Relaxed structures from a DFT study of PhEt adsorbed on Mo(110)

They can include metastable forms and reference structures, such as a clean host or a free molecule. Learned potentials proposed many of the starting structures, and made any amorphous part.

A slab (C8H10Mo64), relaxed in rev-vdW-DF2 with the first 32 atoms held:
82
Lattice="10.9074 0 0 -3.6358 10.2836 0 0 0 25" pbc="T T F"
Mo 0 0 6
Mo 2.727 0 6
Mo 5.454 0 6
Mo 8.181 0 6
Mo -0.909 2.571 6
Mo 1.818 2.571 6
Mo 4.545 2.571 6
Mo 7.272 2.571 6
Mo -1.818 5.142 6
Mo 0.909 5.142 6
Mo 3.636 5.142 6
Mo 6.363 5.142 6
Mo -2.727 7.713 6
Mo 0 7.713 6
Mo 2.727 7.713 6
Mo 5.454 7.713 6
Mo 0.909 1.285 8.226
Mo 3.636 1.285 8.226
Mo 6.363 1.285 8.226
Mo 9.089 1.285 8.226
Mo 0 3.856 8.226
Mo 2.727 3.856 8.226
Mo 5.454 3.856 8.226
Mo 8.181 3.856 8.226
Mo -0.909 6.427 8.226
Mo 1.818 6.427 8.226
Mo 4.545 6.427 8.226
Mo 7.272 6.427 8.226
Mo -1.818 8.998 8.226
Mo 0.909 8.998 8.226
Mo 3.636 8.998 8.226
Mo 6.363 8.998 8.226
Mo 7.281 2.58 10.45
Mo 1.821 10.274 10.447
Mo 0.002 0 10.454
Mo 8.176 0.014 10.458
Mo -0.906 2.565 10.471
Mo 1.817 2.57 10.451
Mo 4.558 2.562 10.471
Mo -1.816 5.141 10.475
Mo 0.914 5.142 10.473
Mo 3.637 5.139 10.454
Mo 6.362 5.142 10.46
Mo -2.727 7.711 10.46
Mo -0.005 7.7 10.451
Mo 2.713 7.712 10.456
Mo 5.437 7.724 10.47
Mo -0.898 10.274 10.472
Mo 0.918 1.283 12.609
Mo 3.578 1.336 12.611
Mo 9.114 1.276 12.604
Mo 0.011 3.848 12.607
Mo 2.731 3.845 12.606
Mo 5.448 3.879 12.601
Mo 8.183 3.868 12.587
Mo -0.919 6.429 12.598
Mo 1.829 6.41 12.597
Mo 4.562 6.402 12.592
Mo 7.282 6.423 12.612
Mo -1.833 8.993 12.594
Mo 6.398 8.987 12.591
Mo 6.371 1.27 12.67
Mo 0.94 8.991 12.676
Mo 3.671 8.972 12.737
C 4.816 0.552 14.577
C 7.257 0.336 14.813
H 3.929 1.181 14.841
C 6.106 1.204 14.851
C 2.173 8.589 14.893
C 3.503 9.169 14.921
C 1.005 9.41 14.862
H 8.213 0.767 15.149
H 5.399 3.204 15.233
H 2.073 7.557 15.247
H 0.08 9.058 15.323
H 4.305 8.614 15.412
H 7.134 2.966 15.515
C 6.146 2.49 15.645
C 5.856 2.267 17.136
H 4.858 1.829 17.283
H 6.596 1.582 17.578
H 5.896 3.218 17.687

A slab (C8H10Mo64), relaxed in rev-vdW-DF2 with the first 32 atoms held:
82
Lattice="10.9074 0 0 -3.6358 10.2836 0 0 0 25" pbc="T T F"
Mo 0 0 6
Mo 2.727 0 6
Mo 5.454 0 6
Mo 8.181 0 6
Mo -0.909 2.571 6
Mo 1.818 2.571 6
Mo 4.545 2.571 6
Mo 7.272 2.571 6
Mo -1.818 5.142 6
Mo 0.909 5.142 6
Mo 3.636 5.142 6
Mo 6.363 5.142 6
Mo -2.727 7.713 6
Mo 0 7.713 6
Mo 2.727 7.713 6
Mo 5.454 7.713 6
Mo 0.909 1.285 8.226
Mo 3.636 1.285 8.226
Mo 6.363 1.285 8.226
Mo 9.089 1.285 8.226
Mo 0 3.856 8.226
Mo 2.727 3.856 8.226
Mo 5.454 3.856 8.226
Mo 8.181 3.856 8.226
Mo -0.909 6.427 8.226
Mo 1.818 6.427 8.226
Mo 4.545 6.427 8.226
Mo 7.272 6.427 8.226
Mo -1.818 8.998 8.226
Mo 0.909 8.998 8.226
Mo 3.636 8.998 8.226
Mo 6.363 8.998 8.226
Mo 7.281 2.58 10.45
Mo 1.821 10.274 10.447
Mo 0.003 0 10.454
Mo 8.177 0.014 10.458
Mo -0.906 2.565 10.471
Mo 1.817 2.569 10.451
Mo 4.558 2.562 10.471
Mo -1.816 5.14 10.475
Mo 0.914 5.141 10.473
Mo 3.638 5.139 10.454
Mo 6.362 5.142 10.46
Mo -2.727 7.711 10.459
Mo -0.005 7.7 10.45
Mo 2.713 7.712 10.456
Mo 5.437 7.724 10.47
Mo -0.898 10.274 10.472
Mo 0.919 1.282 12.609
Mo 3.579 1.335 12.612
Mo 9.114 1.275 12.603
Mo 0.011 3.847 12.607
Mo 2.731 3.845 12.606
Mo 5.448 3.878 12.6
Mo 8.182 3.867 12.588
Mo -0.92 6.429 12.598
Mo 1.83 6.409 12.597
Mo 4.562 6.401 12.592
Mo 7.281 6.422 12.613
Mo -1.833 8.993 12.594
Mo 6.399 8.986 12.591
Mo 6.371 1.269 12.672
Mo 0.94 8.989 12.675
Mo 3.671 8.971 12.736
C 4.818 0.548 14.578
C 7.259 0.326 14.811
H 3.932 1.177 14.843
C 6.109 1.197 14.853
C 2.171 8.582 14.89
C 3.502 9.159 14.919
C 1.004 9.406 14.861
H 8.215 0.754 15.148
H 2.068 7.55 15.243
H 5.402 3.191 15.262
H 0.079 9.055 15.323
H 4.302 8.602 15.41
H 7.14 2.954 15.525
C 6.154 2.475 15.66
C 5.882 2.232 17.151
H 4.887 1.788 17.303
H 6.629 1.544 17.575
H 5.925 3.175 17.714

A slab (C8H10Mo64), relaxed in rev-vdW-DF2 with the first 32 atoms held:
82
Lattice="10.9074 0 0 -3.6358 10.2836 0 0 0 25" pbc="T T F"
Mo 0 0 6
Mo 2.727 0 6
Mo 5.454 0 6
Mo 8.181 0 6
Mo -0.909 2.571 6
Mo 1.818 2.571 6
Mo 4.545 2.571 6
Mo 7.272 2.571 6
Mo -1.818 5.142 6
Mo 0.909 5.142 6
Mo 3.636 5.142 6
Mo 6.363 5.142 6
Mo -2.727 7.713 6
Mo 0 7.713 6
Mo 2.727 7.713 6
Mo 5.454 7.713 6
Mo 0.909 1.285 8.226
Mo 3.636 1.285 8.226
Mo 6.363 1.285 8.226
Mo 9.089 1.285 8.226
Mo 0 3.856 8.226
Mo 2.727 3.856 8.226
Mo 5.454 3.856 8.226
Mo 8.181 3.856 8.226
Mo -0.909 6.427 8.226
Mo 1.818 6.427 8.226
Mo 4.545 6.427 8.226
Mo 7.272 6.427 8.226
Mo -1.818 8.998 8.226
Mo 0.909 8.998 8.226
Mo 3.636 8.998 8.226
Mo 6.363 8.998 8.226
Mo 0 0.001 10.458
Mo 8.165 0.012 10.467
Mo -0.91 2.574 10.456
Mo 1.83 2.56 10.47
Mo 4.551 2.564 10.45
Mo 7.264 2.587 10.463
Mo -1.815 5.139 10.472
Mo 0.91 5.139 10.452
Mo 3.648 5.131 10.469
Mo 6.375 5.146 10.454
Mo -2.726 7.714 10.473
Mo 0.003 7.708 10.476
Mo 2.728 7.71 10.452
Mo 5.454 7.712 10.455
Mo -0.914 10.273 10.451
Mo 1.802 10.279 10.452
Mo 0.893 1.282 12.595
Mo 9.127 1.263 12.588
Mo 8.195 3.839 12.631
Mo 0.026 3.854 12.598
Mo 2.672 3.904 12.618
Mo -0.901 6.425 12.605
Mo 1.83 6.417 12.606
Mo 4.547 6.449 12.594
Mo 7.268 6.452 12.587
Mo -1.826 9 12.597
Mo 0.917 8.974 12.597
Mo 3.656 8.972 12.589
Mo 6.368 8.998 12.615
Mo 3.672 1.278 12.676
Mo 6.388 1.254 12.718
Mo 5.453 3.855 12.675
C 3.883 3.098 14.599
H 8.494 3.444 14.677
C 4.932 0.878 14.855
C 6.251 1.495 14.915
C 3.737 1.667 14.86
C 6.349 2.951 14.93
H 2.988 3.714 14.856
C 5.161 3.742 14.89
H 1.227 10.123 15.198
H 2.831 1.286 15.336
H 5.174 4.749 15.313
H 7.047 0.919 15.391
C 7.624 3.604 15.401
H 7.469 4.691 15.479
H 8.508 2.007 16.615
C 8.182 3.051 16.718
H 9.052 3.643 17.035
H 7.417 3.1 17.508

A slab (C8H10Mo64), relaxed in rev-vdW-DF2 with the first 32 atoms held:
82
Lattice="10.9074 0 0 -3.6358 10.2836 0 0 0 25" pbc="T T F"
Mo 0 0 6
Mo 2.727 0 6
Mo 5.454 0 6
Mo 8.181 0 6
Mo -0.909 2.571 6
Mo 1.818 2.571 6
Mo 4.545 2.571 6
Mo 7.272 2.571 6
Mo -1.818 5.142 6
Mo 0.909 5.142 6
Mo 3.636 5.142 6
Mo 6.363 5.142 6
Mo -2.727 7.713 6
Mo 0 7.713 6
Mo 2.727 7.713 6
Mo 5.454 7.713 6
Mo 0.909 1.285 8.226
Mo 3.636 1.285 8.226
Mo 6.363 1.285 8.226
Mo 9.089 1.285 8.226
Mo 0 3.856 8.226
Mo 2.727 3.856 8.226
Mo 5.454 3.856 8.226
Mo 8.181 3.856 8.226
Mo -0.909 6.427 8.226
Mo 1.818 6.427 8.226
Mo 4.545 6.427 8.226
Mo 7.272 6.427 8.226
Mo -1.818 8.998 8.226
Mo 0.909 8.998 8.226
Mo 3.636 8.998 8.226
Mo 6.363 8.998 8.226
Mo 10.906 0.001 10.441
Mo 3.637 5.141 10.44
Mo 1.816 10.281 10.45
Mo 8.168 0.014 10.475
Mo -0.905 2.567 10.468
Mo 1.83 2.563 10.457
Mo 4.56 2.561 10.47
Mo 7.273 2.574 10.455
Mo -1.819 5.144 10.471
Mo 0.912 5.137 10.469
Mo 6.358 5.145 10.466
Mo -0.004 7.707 10.453
Mo 2.715 7.717 10.466
Mo 5.444 7.72 10.458
Mo 8.176 7.718 10.467
Mo -0.9 10.273 10.464
Mo 0.912 1.287 12.592
Mo 9.143 1.299 12.588
Mo -0.004 3.867 12.607
Mo 2.731 3.863 12.598
Mo 5.449 3.91 12.576
Mo 8.181 3.875 12.591
Mo -0.918 6.415 12.598
Mo 1.829 6.373 12.574
Mo 4.547 6.424 12.598
Mo 7.281 6.424 12.618
Mo -1.87 8.99 12.573
Mo 3.664 8.979 12.65
Mo 6.365 9 12.595
Mo 3.621 1.316 12.651
Mo 6.376 1.293 12.743
Mo 0.884 8.975 12.702
C 4.88 1.299 14.74
C 4.012 0.121 14.769
C 2.358 8.935 14.773
C 3.224 10.112 14.756
C 0.939 9.093 14.929
C 6.316 1.16 14.952
H 8.983 2.185 15.027
H 2.983 0.255 15.116
H 4.451 2.232 15.12
H 2.789 7.992 15.121
H 4.251 9.963 15.105
H 0.353 8.303 15.399
H 6.686 3.167 15.594
C 6.977 2.145 15.9
C 8.493 2.053 16.015
H 8.827 1.092 16.434
H 8.882 2.854 16.66
H 6.536 1.986 16.904

A slab (C8H10Mo64), relaxed in rev-vdW-DF2 with the first 32 atoms held:
82
Lattice="10.9074 0 0 -3.6358 10.2836 0 0 0 25" pbc="T T F"
Mo 0 0 6
Mo 2.727 0 6
Mo 5.454 0 6
Mo 8.181 0 6
Mo -0.909 2.571 6
Mo 1.818 2.571 6
Mo 4.545 2.571 6
Mo 7.272 2.571 6
Mo -1.818 5.142 6
Mo 0.909 5.142 6
Mo 3.636 5.142 6
Mo 6.363 5.142 6
Mo -2.727 7.713 6
Mo 0 7.713 6
Mo 2.727 7.713 6
Mo 5.454 7.713 6
Mo 0.909 1.285 8.226
Mo 3.636 1.285 8.226
Mo 6.363 1.285 8.226
Mo 9.089 1.285 8.226
Mo 0 3.856 8.226
Mo 2.727 3.856 8.226
Mo 5.454 3.856 8.226
Mo 8.181 3.856 8.226
Mo -0.909 6.427 8.226
Mo 1.818 6.427 8.226
Mo 4.545 6.427 8.226
Mo 7.272 6.427 8.226
Mo -1.818 8.998 8.226
Mo 0.909 8.998 8.226
Mo 3.636 8.998 8.226
Mo 6.363 8.998 8.226
Mo 0.004 0.013 10.449
Mo 3.625 5.134 10.45
Mo 5.447 7.717 10.447
Mo 2.727 0.001 10.458
Mo 8.197 0.003 10.453
Mo 1.817 2.572 10.472
Mo 4.545 2.571 10.458
Mo 7.27 2.574 10.456
Mo 9.993 2.574 10.473
Mo 0.905 5.146 10.474
Mo 6.35 5.15 10.471
Mo 9.087 5.144 10.455
Mo -0.003 7.714 10.455
Mo 2.73 7.697 10.453
Mo 8.17 7.722 10.47
Mo 1.836 10.271 10.472
Mo 0.921 1.287 12.594
Mo 3.624 1.295 12.612
Mo 6.339 1.314 12.594
Mo 9.074 1.303 12.599
Mo 2.731 3.847 12.595
Mo 5.454 3.839 12.594
Mo -0.01 3.864 12.605
Mo 8.171 3.868 12.611
Mo -0.924 6.433 12.61
Mo 1.797 6.437 12.598
Mo 7.33 6.387 12.62
Mo -1.799 9.005 12.594
Mo 0.875 9.011 12.594
Mo 4.533 6.451 12.673
Mo 3.606 9.021 12.734
Mo 6.341 9.004 12.668
C 6.124 7.248 14.625
C 3.666 7.473 14.811
C 5.105 9.499 14.797
C 4.827 6.629 14.86
H 7.007 6.622 14.891
C 6.284 8.678 14.854
C 3.751 8.937 14.901
H 8.842 0.257 15.136
H 2.716 7.037 15.155
H 4.766 5.644 15.326
H 7.194 9.061 15.319
H 6.383 0.453 15.519
H 1.726 9.297 15.535
C 2.744 9.66 15.776
C 3.03 9.475 17.271
H 4.029 9.859 17.531
H 2.996 8.412 17.551
H 2.289 10.013 17.881
